Relaxed surfaces of In2PdAu (Fm-3m)

Miller indices refer to the conventional cell with roughly a = 6.7 Å. A slab's termination, or an adsorbate's site, needn't be the most stable one. Unless it was free, the lattice is the bulk crystal's, which may come from another functional.

A (110) slab (7 Au, 14 In and 7 Pd atoms), relaxed in r2SCAN:
28
Lattice="4.7262 0 0 0 6.6839 0 0 0 28.5186" pbc="T T F"
In 2.363 1.67 6.918
In 2.363 5.014 6.918
Au 0 3.342 7.074
Pd 0 0 7.302
Au 2.363 0 9.425
In 0 1.701 9.446
In 0 4.982 9.446
Pd 2.363 3.342 9.703
In 2.363 1.627 11.868
Au 0 3.342 11.857
In 2.363 5.057 11.868
Pd 0 0 12.051
Au 2.363 0 14.259
In 0 1.724 14.259
Pd 2.363 3.342 14.259
In 0 4.96 14.259
Pd 0 0 16.467
In 2.363 1.627 16.65
Au 0 3.342 16.661
In 2.363 5.057 16.65
Pd 2.363 3.342 18.815
Au 2.363 0 19.094
In 0 1.701 19.072
In 0 4.982 19.072
Pd 0 0 21.216
Au 0 3.342 21.445
In 2.363 1.67 21.601
In 2.363 5.014 21.601

A (111) slab (4 Au, 8 In and 4 Pd atoms), relaxed in r2SCAN with the first 6 atoms held:
16
Lattice="4.7262 0 0 -2.3631 4.093 0 0 0 28.811" pbc="T T F"
Au 2.363 1.364 11.994
In 0 0 12.958
Pd 0 2.729 13.923
In 2.363 1.364 14.888
Au 0 0 15.853
In 0 2.729 16.817
In 0 0 6.978
Au 0 2.729 7.941
In 2.363 1.364 8.94
Pd 0 0 10.215
In 0 2.729 10.879
Pd 2.363 1.364 17.775
In 0 0 18.686
In 2.363 1.364 20.614
Pd 0 0 21.291
Au 0 2.729 21.378

A (331) slab (7 Au, 14 In and 7 Pd atoms), relaxed in r2SCAN with the first 10 atoms held:
28
Lattice="4.7262 0 0 2.3631 10.3005 0 0 0 24.6903" pbc="T T F"
In 2.363 5.963 10.62
Au 4.726 4.337 11.003
In 2.363 2.711 11.387
Pd 4.726 1.084 11.77
In 4.726 9.758 12.153
Au 2.363 8.132 12.537
In 4.726 6.506 12.92
Pd 2.363 4.879 13.304
In 4.726 3.253 13.687
Au 2.363 1.626 14.07
In 4.703 8.682 7.49
Pd 2.337 10.034 7.523
Au 2.339 1.174 8.032
In 4.701 5.487 8.117
Au 2.339 7.11 8.058
In 4.701 2.398 8.589
Pd 2.336 3.953 8.85
In 2.398 9.329 9.988
Pd 4.768 7.61 10.357
In 6.977 10.225 14.413
Pd 4.505 8.659 14.619
In 2.682 6.549 15.505
Pd 5.042 1.927 16.193
Au 5.058 4.953 16.17
In 2.683 3.445 16.476
In 2.599 0.37 16.925
Au 2.598 9.053 16.917
In 5.012 7.494 17.44

A (311) slab (14 Au, 28 In and 14 Pd atoms), relaxed in r2SCAN with the first 22 atoms held:
56
Lattice="4.7262 0 0 0 15.675 0 0 0 28.4468" pbc="T T F"
In 0 5.7 11.704
In 2.363 13.538 11.704
Au 0 2.85 12.208
Au 2.363 10.688 12.208
In 0 0 12.712
In 2.363 7.838 12.712
Pd 2.363 4.988 13.216
Pd 0 12.825 13.216
In 2.363 2.138 13.72
In 0 9.975 13.72
Au 0 7.125 14.223
Au 2.363 14.963 14.223
In 0 4.275 14.727
In 2.363 12.113 14.727
Pd 0 1.425 15.231
Pd 2.363 9.263 15.231
In 2.363 6.413 15.735
In 0 14.25 15.735
Au 2.363 3.563 16.239
Au 0 11.4 16.239
In 2.363 0.713 16.742
In 0 8.55 16.742
In 2.363 3.314 7.431
In 0 11.985 7.413
Pd 0 14.78 7.702
Au 2.363 0.708 8.125
In 0 6.799 8.111
In 2.363 13.671 8.355
Au 0 9.516 8.598
Au 2.363 5.681 8.895
Pd 2.363 11.148 9.269
Pd 0 4.147 9.42
In 0 1.363 9.452
In 2.363 8.408 9.618
Au 0 14.242 10.39
In 2.363 3.48 10.722
In 0 11.379 10.701
Pd 2.363 0.702 11.218
Pd 0 8.457 11.364
Pd 0 5.793 17.083
Pd 2.363 13.548 17.229
In 0 2.871 17.746
In 2.363 10.77 17.725
Au 0 0.008 18.057
In 2.363 5.842 18.829
Pd 0 10.103 19.026
In 0 12.887 18.995
Pd 2.363 3.102 19.178
Au 2.363 8.569 19.552
Au 0 4.734 19.849
In 2.363 0.579 20.092
In 0 7.451 20.336
Au 2.363 13.542 20.322
Pd 0 15.145 20.745
In 0 2.265 21.034
In 2.363 10.936 21.016
